Relaxed structures: P4/nmm BiOCl(001) on R-3 SbI3(01-12)

4 cells of BiOCl(001) on 1 of SbI3(01-12), with [010] along [2-1-10]; the film is strained by +4.5% and −4.5% in the plane and +0.3% along its normal. The learned potential PET-MAD placed the film on the substrate, for up to three pairs of terminations. DFT then relaxed up to 6 Å on each side of the interface, with the rest of the substrate held and the rest of the film rigid, and the same atoms of each slab alone.

The interface (24 Bi, 24 Cl, 24 I, 24 O and 8 Sb atoms), relaxed in r2SCAN+rVV10:
104
Lattice="7.4315 0 0 0 8.1366 0 0 0 56" pbc="T T F"
I 2.566 1.268 6.779
I 1.199 5.223 6.858
Sb 0.169 7.597 7.801
I 6.172 2.467 8.61
I 5.007 6.396 8.645
Sb 3.89 1.032 9.43
I 2.508 3.516 10.415
I 1.173 7.474 10.401
I 4.919 0.529 12.296
I 6.195 4.684 12.265
Sb 3.716 3.129 13.18
I 2.44 5.783 14.036
I 1.276 1.659 14.116
Sb 0 4.312 14.971
I 4.952 2.758 15.887
I 6.228 6.912 15.856
I 2.479 8.077 17.733
I 1.203 3.923 17.764
Sb 0 6.523 18.649
I 6.156 1.04 19.504
I 4.992 5.052 19.584
Sb 3.716 7.706 20.44
I 2.512 2.169 21.324
I 1.237 6.151 21.355
I 6.357 3.292 23.214
I 4.931 7.314 23.172
Sb 3.595 1.707 24.138
I 2.496 4.447 25.015
I 1.366 0.264 25.14
Sb 7.309 3.227 25.859
I 6.087 5.622 26.574
I 5.07 1.321 26.704
Cl 0.073 3.356 29.213
Cl 3.708 3.555 29.281
Cl 3.708 7.438 29.274
Cl 0.063 7.632 29.277
Bi 1.877 1.416 30.63
Bi 5.609 1.418 30.625
Bi 1.907 5.498 30.625
Bi 5.588 5.499 30.605
O 1.882 3.463 31.839
O 5.609 3.462 31.811
O 1.891 7.529 31.847
O 5.599 7.531 31.821
O 0.024 1.43 31.912
O 3.753 1.425 31.934
O 0.02 5.495 31.922
O 3.751 5.498 31.911
Bi 3.748 3.448 33.127
Bi 0.026 3.478 33.132
Bi 0.026 7.51 33.133
Bi 3.748 7.543 33.143
Cl 1.887 1.428 34.463
Cl 5.603 1.428 34.463
Cl 1.887 5.497 34.463
Cl 5.603 5.497 34.463
Cl 0.029 3.462 36.644
Cl 3.745 3.462 36.644
Cl 0.029 7.53 36.644
Cl 3.745 7.53 36.644
Bi 1.887 1.43 37.976
Bi 5.603 1.43 37.976
Bi 1.887 5.498 37.976
Bi 5.603 5.498 37.976
O 1.887 3.461 39.201
O 5.603 3.461 39.201
O 1.887 7.53 39.201
O 5.603 7.53 39.201
O 0.029 1.428 39.281
O 3.745 1.428 39.281
O 0.029 5.497 39.281
O 3.745 5.497 39.281
Bi 0.029 3.463 40.505
Bi 3.745 3.463 40.505
Bi 0.029 7.531 40.505
Bi 3.745 7.531 40.505
Cl 1.887 1.428 41.838
Cl 5.603 1.428 41.838
Cl 1.887 5.497 41.838
Cl 5.603 5.497 41.838
Cl 0.029 3.462 44.02
Cl 3.745 3.462 44.02
Cl 0.029 7.53 44.02
Cl 3.745 7.53 44.02
Bi 1.886 1.435 45.356
Bi 5.601 1.435 45.356
Bi 1.886 5.504 45.356
Bi 5.601 5.504 45.356
O 1.885 3.465 46.566
O 5.601 3.465 46.566
O 1.885 7.533 46.566
O 5.601 7.533 46.566
O 0.028 1.434 46.655
O 3.744 1.434 46.655
O 0.028 5.502 46.655
O 3.744 5.502 46.655
Bi 0.025 3.461 47.868
Bi 3.741 3.461 47.868
Bi 0.025 7.529 47.868
Bi 3.741 7.529 47.868
Cl 1.885 1.436 49.246
Cl 5.601 1.436 49.246
Cl 1.885 5.505 49.246
Cl 5.601 5.505 49.246

The strained slab of P4/nmm BiOCl(001) alone (24 Bi, 24 Cl and 24 O atoms), relaxed in r2SCAN+rVV10:
72
Lattice="7.4315 0 0 0 8.1366 0 0 0 33.6" pbc="T T F"
Cl 0.029 3.473 6.795
Cl 3.744 3.473 6.795
Cl 0.029 7.541 6.795
Cl 3.744 7.541 6.795
Bi 1.885 1.434 8.172
Bi 5.6 1.434 8.172
Bi 1.885 5.502 8.172
Bi 5.6 5.502 8.172
O 1.886 3.472 9.387
O 5.602 3.472 9.387
O 1.886 7.54 9.387
O 5.602 7.54 9.387
O 0.029 1.434 9.473
O 3.745 1.434 9.473
O 0.029 5.502 9.473
O 3.745 5.502 9.473
Bi 0.028 3.473 10.685
Bi 3.744 3.473 10.685
Bi 0.028 7.542 10.685
Bi 3.744 7.542 10.685
Cl 1.887 1.431 12.021
Cl 5.603 1.431 12.021
Cl 1.887 5.499 12.021
Cl 5.603 5.499 12.021
Cl 0.029 3.464 14.203
Cl 3.745 3.464 14.203
Cl 0.029 7.532 14.203
Cl 3.745 7.532 14.203
Bi 1.887 1.432 15.535
Bi 5.603 1.432 15.535
Bi 1.887 5.5 15.535
Bi 5.603 5.5 15.535
O 0.029 1.431 16.84
O 3.745 1.431 16.84
O 1.887 3.464 16.76
O 5.603 3.464 16.76
O 0.029 5.499 16.84
O 3.745 5.499 16.84
O 1.887 7.532 16.76
O 5.603 7.532 16.76
Bi 0.029 3.465 18.064
Bi 3.745 3.465 18.064
Bi 0.029 7.534 18.064
Bi 3.745 7.534 18.064
Cl 1.887 1.431 19.397
Cl 5.603 1.431 19.397
Cl 1.887 5.499 19.397
Cl 5.603 5.499 19.397
Cl 0.029 3.464 21.578
Cl 3.745 3.464 21.578
Cl 0.029 7.532 21.578
Cl 3.745 7.532 21.578
Bi 1.886 1.438 22.915
Bi 5.601 1.438 22.915
Bi 1.886 5.506 22.915
Bi 5.601 5.506 22.915
O 1.886 3.467 24.125
O 5.601 3.467 24.125
O 1.886 7.535 24.125
O 5.601 7.535 24.125
O 0.028 1.436 24.214
O 3.744 1.436 24.214
O 0.028 5.504 24.214
O 3.744 5.504 24.214
Bi 0.025 3.463 25.427
Bi 3.741 3.463 25.427
Bi 0.025 7.531 25.427
Bi 3.741 7.531 25.427
Cl 1.885 1.438 26.805
Cl 5.601 1.438 26.805
Cl 1.885 5.507 26.805
Cl 5.601 5.507 26.805
